Relaxed structures: F-43m ZnS(110) on Fm-3m NaBr(100)

5 cells of ZnS(110) on 6 of NaBr(100), with [1-11] along [01-3]; the film is strained by +4.0% and −1.9% in the plane and −1.3% along its normal. The learned potential PET-MAD placed the film on the substrate, for up to three pairs of terminations. DFT then relaxed up to 6 Å on each side of the interface, with the rest of the substrate held and the rest of the film rigid, and the same atoms of each slab alone.

The interface (42 Br, 42 Na, 50 S and 50 Zn atoms), relaxed in r2SCAN+rVV10:
184
Lattice="4.165 8.3299 0 -8.3299 8.3299 0 0 0 51.2" pbc="T T F"
Br -2.081 6.242 6.682
Br 2.084 6.242 6.682
Br -6.246 10.407 6.682
Br -2.081 10.407 6.682
Br 2.084 10.407 6.682
Br -2.081 14.572 6.682
Na -4.162 4.162 6.811
Na 0.003 4.162 6.811
Na -8.327 8.327 6.811
Na -4.162 8.327 6.811
Na 0.003 8.327 6.811
Na -4.162 12.492 6.811
Na -2.074 2.085 9.673
Br 0 4.162 9.71
Na -6.239 6.25 9.673
Na -2.074 6.25 9.673
Na 2.091 6.25 9.673
Br -4.165 8.327 9.71
Br 0 8.327 9.71
Na -6.239 10.415 9.673
Na -2.074 10.415 9.673
Br -4.165 12.492 9.71
Br 0 12.492 9.71
Br -4.165 16.657 9.71
Na 0 0 12.643
Br -2.083 2.083 12.643
Na -4.165 4.165 12.643
Na 0 4.165 12.643
Br -6.247 6.247 12.643
Br -2.083 6.247 12.643
Br 2.083 6.247 12.643
Na -4.165 8.33 12.643
Na 0 8.33 12.643
Br -6.247 10.412 12.643
Br -2.083 10.412 12.643
Na -4.165 12.495 12.643
Br 0 0 15.588
Na -2.082 2.083 15.588
Br -4.165 4.165 15.588
Br 0 4.165 15.588
Na -6.247 6.247 15.588
Na -2.083 6.247 15.588
Na 2.083 6.247 15.588
Br -4.165 8.33 15.588
Br 0 8.33 15.588
Na -6.247 10.412 15.588
Na -2.083 10.412 15.588
Br -4.165 12.495 15.588
Na 0 0 18.533
Br -2.082 2.083 18.533
Na -4.165 4.165 18.533
Na 0 4.165 18.533
Br -6.247 6.247 18.533
Br -2.083 6.247 18.533
Br 2.083 6.247 18.533
Na -4.165 8.33 18.533
Na 0 8.33 18.533
Br -6.247 10.412 18.533
Br -2.083 10.412 18.533
Na -4.165 12.495 18.533
Na -2.051 2.069 21.444
Br -4.125 4.146 21.426
Na -6.217 6.225 21.4
Br -8.281 8.336 21.448
Na -6.228 10.404 21.418
Br 0.045 4.137 21.54
Na -2.066 6.238 21.548
Na 2.061 6.271 21.495
Br -0.03 8.348 21.459
Na -2.097 10.442 21.526
Br -4.216 12.482 21.509
Br -4.155 8.361 21.553
Br -6.191 6.202 24.187
Br -1.942 2.005 24.303
Na 0.064 12.418 24.325
Na -4.109 16.526 24.349
Br 1.982 6.327 24.388
Na -0.018 8.454 24.38
Br -2.055 6.172 24.544
Br -2.104 10.518 24.481
Na -4.208 12.627 24.493
Na -0.006 4.148 24.622
Na -4.032 8.264 24.637
Br -6.111 10.273 25.194
S -0.256 3.28 27.477
S -2.778 8.233 27.494
S 0.539 9.878 27.458
S -5.168 13.167 27.452
S -6.053 6.56 27.553
Zn -6.332 11.196 27.614
Zn 2.73 9.761 27.948
Zn -0.612 8.043 28.046
Zn -3.887 6.376 28.072
Zn -3.026 13.034 28.061
Zn 2.53 6.046 29.311
Zn -0.796 4.398 29.395
S 0.23 6.485 29.45
Zn -6.659 7.766 29.409
S 3.528 8.17 29.395
Zn -3.381 9.412 29.384
S -5.653 9.855 29.398
Zn 0.002 11.043 29.387
S -3.103 4.792 29.477
S -2.277 11.461 29.496
S -0.205 3.161 31.306
Zn -3.752 6.075 31.342
S -6.046 6.507 31.312
Zn -0.412 7.741 31.336
S -2.714 8.165 31.292
Zn 2.929 9.393 31.314
S 0.632 9.825 31.304
Zn -6.235 11.08 31.3
Zn -2.925 12.75 31.349
S -5.213 13.182 31.281
Zn -0.824 4.401 33.182
S -3.119 4.824 33.182
Zn 2.508 6.067 33.182
S 0.213 6.49 33.182
Zn -6.655 7.733 33.182
S 3.545 8.156 33.182
Zn -3.323 9.399 33.182
S -5.618 9.822 33.182
Zn 0.009 11.065 33.182
S -2.286 11.488 33.182
S -0.204 3.158 35.057
Zn -3.74 6.067 35.056
S -6.034 6.49 35.057
Zn -0.408 7.733 35.056
S -2.703 8.156 35.057
Zn 2.924 9.399 35.056
S 0.629 9.822 35.057
Zn -6.239 11.065 35.056
Zn -2.907 12.731 35.056
S -5.201 13.153 35.057
Zn -0.824 4.401 36.931
S -3.119 4.824 36.931
Zn 2.508 6.067 36.931
S 0.213 6.49 36.931
Zn -6.655 7.733 36.931
S 3.545 8.156 36.931
Zn -3.323 9.399 36.931
S -5.618 9.822 36.931
Zn 0.009 11.065 36.931
S -2.286 11.488 36.931
S -0.204 3.158 38.805
Zn -3.74 6.067 38.805
S -6.034 6.49 38.805
Zn -0.408 7.733 38.805
S -2.703 8.156 38.805
Zn 2.924 9.399 38.805
S 0.629 9.822 38.805
Zn -6.239 11.065 38.805
Zn -2.907 12.731 38.805
S -5.201 13.153 38.805
Zn -0.83 4.408 40.65
Zn 2.502 6.074 40.65
Zn -6.661 7.74 40.65
Zn -3.329 9.406 40.65
Zn 0.003 11.072 40.65
S -3.127 4.837 40.696
S 0.205 6.503 40.696
S 3.537 8.169 40.696
S -5.626 9.835 40.696
S -2.294 11.501 40.696
S -0.207 3.156 42.537
S -6.038 6.488 42.537
S -2.706 8.154 42.537
S 0.626 9.82 42.537
S -5.205 13.152 42.537
Zn -3.741 6.064 42.633
Zn -0.409 7.73 42.633
Zn 2.922 9.396 42.633
Zn -6.24 11.062 42.633
Zn -2.909 12.728 42.633
Zn -1.003 4.74 43.955
Zn 2.329 6.406 43.955
Zn -6.834 8.072 43.955
Zn -3.502 9.738 43.955
Zn -0.17 11.404 43.955
S -3.16 4.89 44.53
S 0.172 6.556 44.53
S 3.504 8.222 44.53
S -5.659 9.888 44.53
S -2.327 11.554 44.53

The strained slab of F-43m ZnS(110) alone (50 S and 50 Zn atoms), relaxed in r2SCAN+rVV10:
100
Lattice="4.165 8.3299 0 -8.3299 8.3299 0 0 0 30.24" pbc="T T F"
S -0.236 3.225 6.583
S -6.067 6.557 6.583
S -2.735 8.222 6.583
S 0.597 9.889 6.583
S -5.234 13.22 6.583
Zn -1.412 1.411 7.159
Zn -3.911 6.409 7.158
Zn -0.579 8.075 7.159
Zn -6.41 11.407 7.159
Zn -3.078 13.073 7.159
Zn -0.817 4.399 8.481
Zn 2.514 6.065 8.481
Zn -6.648 7.731 8.481
Zn -3.316 9.397 8.481
Zn 0.015 11.063 8.481
S -3.113 4.823 8.579
S 0.219 6.489 8.58
S 3.551 8.155 8.58
S -5.612 9.821 8.58
S -2.28 11.487 8.58
S -0.204 3.173 10.42
S -6.035 6.505 10.42
S -2.703 8.171 10.42
S 0.629 9.837 10.42
S -5.202 13.168 10.42
Zn -3.737 6.077 10.463
Zn -0.405 7.743 10.463
Zn 2.926 9.409 10.463
Zn -6.236 11.075 10.463
Zn -2.904 12.741 10.463
Zn -0.814 4.399 12.309
S -3.108 4.822 12.309
Zn 2.518 6.065 12.309
S 0.223 6.488 12.309
Zn -6.644 7.731 12.309
S 3.555 8.154 12.309
Zn -3.313 9.397 12.309
S -5.607 9.82 12.309
Zn 0.019 11.063 12.309
S -2.276 11.486 12.309
S -0.193 3.156 14.183
Zn -3.729 6.065 14.183
S -6.024 6.488 14.183
Zn -0.397 7.731 14.183
S -2.692 8.154 14.183
Zn 2.935 9.397 14.183
S 0.64 9.82 14.183
Zn -6.228 11.063 14.183
Zn -2.896 12.729 14.183
S -5.191 13.152 14.183
Zn -0.814 4.399 16.057
S -3.108 4.822 16.057
Zn 2.518 6.065 16.057
S 0.223 6.488 16.057
Zn -6.644 7.731 16.057
S 3.555 8.154 16.057
Zn -3.313 9.397 16.057
S -5.607 9.82 16.057
Zn 0.019 11.063 16.057
S -2.276 11.486 16.057
S -0.193 3.156 17.932
Zn -3.729 6.065 17.932
S -6.024 6.488 17.932
Zn -0.397 7.731 17.932
S -2.692 8.154 17.932
Zn 2.935 9.397 17.932
S 0.64 9.82 17.932
Zn -6.228 11.063 17.932
Zn -2.896 12.729 17.932
S -5.191 13.152 17.932
Zn -0.819 4.406 19.777
S -3.117 4.835 19.822
Zn 2.513 6.072 19.777
S 0.215 6.501 19.822
Zn -6.65 7.738 19.777
S 3.547 8.167 19.822
Zn -3.318 9.404 19.777
S -5.616 9.833 19.822
Zn 0.014 11.07 19.777
S -2.284 11.499 19.822
S -0.196 3.154 21.663
S -6.027 6.486 21.663
S -2.695 8.152 21.663
S 0.637 9.818 21.663
S -5.194 13.15 21.663
Zn -3.731 6.062 21.76
Zn -0.399 7.728 21.76
Zn 2.933 9.394 21.76
Zn -6.23 11.06 21.76
Zn -2.898 12.726 21.76
Zn -0.993 4.738 23.081
Zn 2.339 6.404 23.081
Zn -6.824 8.07 23.081
Zn -3.492 9.736 23.081
Zn -0.16 11.402 23.081
S -3.15 4.888 23.657
S 0.182 6.554 23.657
S 3.514 8.22 23.657
S -5.648 9.886 23.657
S -2.316 11.552 23.657
